Relaxed surfaces of CsAs4O6Br (P6/mmm)

Miller indices refer to the conventional cell with roughly a = 5.4 Å, c = 10.0 Å. A slab's termination, or an adsorbate's site, needn't be the most stable one. Unless it was free, the lattice is the bulk crystal's, which may come from another functional.

A (0001) slab (16 As, 4 Br, 4 Cs and 24 O atoms), relaxed in r2SCAN+rVV10:
48
Lattice="5.3163 0 0 0 9.2081 0 0 0 35.3107" pbc="T T F"
Br 0 0 8.881
As 2.658 1.513 10.06
As 0 3.045 10.083
As 0 6.163 10.083
As 2.658 7.695 10.06
O 2.658 0 11.048
O 1.351 2.34 11.038
O 3.965 2.34 11.038
O 0 4.604 11.022
O 1.351 6.868 11.038
O 3.965 6.868 11.038
Cs 0 0 12.906
Cs 2.658 4.604 12.988
O 2.658 0 14.841
O 1.328 2.301 14.848
O 3.988 2.301 14.848
O 1.328 6.907 14.848
O 3.988 6.907 14.848
O 0 4.604 14.854
As 2.658 1.532 15.809
As 0 3.066 15.815
As 0 6.142 15.815
As 2.658 7.676 15.809
Br 2.658 4.604 17.646
Br 0 0 17.664
As 2.658 1.538 19.496
As 0 3.072 19.502
As 0 6.136 19.502
As 2.658 7.67 19.496
O 2.658 0 20.457
O 1.33 2.303 20.463
O 3.986 2.303 20.463
O 0 4.604 20.469
O 1.33 6.905 20.463
O 3.986 6.905 20.463
Cs 0 0 22.323
Cs 2.658 4.604 22.405
O 2.658 0 24.289
O 1.307 2.264 24.273
O 4.01 2.264 24.273
O 0 4.604 24.263
O 1.307 6.944 24.273
O 4.01 6.944 24.273
As 2.658 1.559 25.228
As 2.658 7.649 25.228
As 0 3.091 25.25
As 0 6.118 25.25
Br 2.658 4.604 26.43

A (0001) slab (24 As, 6 Br, 6 Cs and 36 O atoms), relaxed in r2SCAN+rVV10 with the first 26 atoms held:
72
Lattice="5.3163 0 0 0 9.2081 0 0 0 44.776" pbc="T T F"
Br 0 0 17.655
Br 2.658 4.604 17.655
As 2.658 1.535 19.49
As 0 3.069 19.49
As 0 6.139 19.49
As 2.658 7.673 19.49
O 2.658 0 20.479
O 1.329 2.302 20.479
O 3.987 2.302 20.479
O 0 4.604 20.479
O 1.329 6.906 20.479
O 3.987 6.906 20.479
Cs 0 0 22.388
Cs 2.658 4.604 22.388
O 2.658 0 24.297
O 1.329 2.302 24.297
O 3.987 2.302 24.297
O 0 4.604 24.297
O 1.329 6.906 24.297
O 3.987 6.906 24.297
As 2.658 1.535 25.286
As 0 3.069 25.286
As 0 6.139 25.286
As 2.658 7.673 25.286
Br 0 0 27.121
Br 2.658 4.604 27.121
Br 0 0 8.881
As 2.658 1.513 10.06
As 0 3.045 10.083
As 0 6.163 10.083
As 2.658 7.695 10.06
O 2.658 0 11.048
O 1.351 2.34 11.038
O 3.965 2.34 11.038
O 0 4.604 11.022
O 1.351 6.868 11.038
O 3.965 6.868 11.038
Cs 0 0 12.906
Cs 2.658 4.604 12.988
O 2.658 0 14.841
O 1.328 2.301 14.848
O 3.988 2.301 14.848
O 1.328 6.907 14.848
O 3.988 6.907 14.848
O 0 4.604 14.854
As 2.658 1.532 15.809
As 0 3.066 15.815
As 0 6.142 15.815
As 2.658 7.676 15.809
As 2.658 1.538 28.961
As 0 3.072 28.967
As 0 6.136 28.967
As 2.658 7.67 28.961
O 2.658 0 29.922
O 1.33 2.303 29.928
O 3.986 2.303 29.928
O 0 4.604 29.935
O 1.33 6.905 29.928
O 3.986 6.905 29.928
Cs 0 0 31.788
Cs 2.658 4.604 31.87
O 1.307 2.264 33.738
O 4.01 2.264 33.738
O 0 4.604 33.728
O 1.307 6.944 33.738
O 4.01 6.944 33.738
O 2.658 0 33.754
As 2.658 1.559 34.693
As 0 3.091 34.716
As 0 6.118 34.716
As 2.658 7.649 34.693
Br 2.658 4.604 35.895
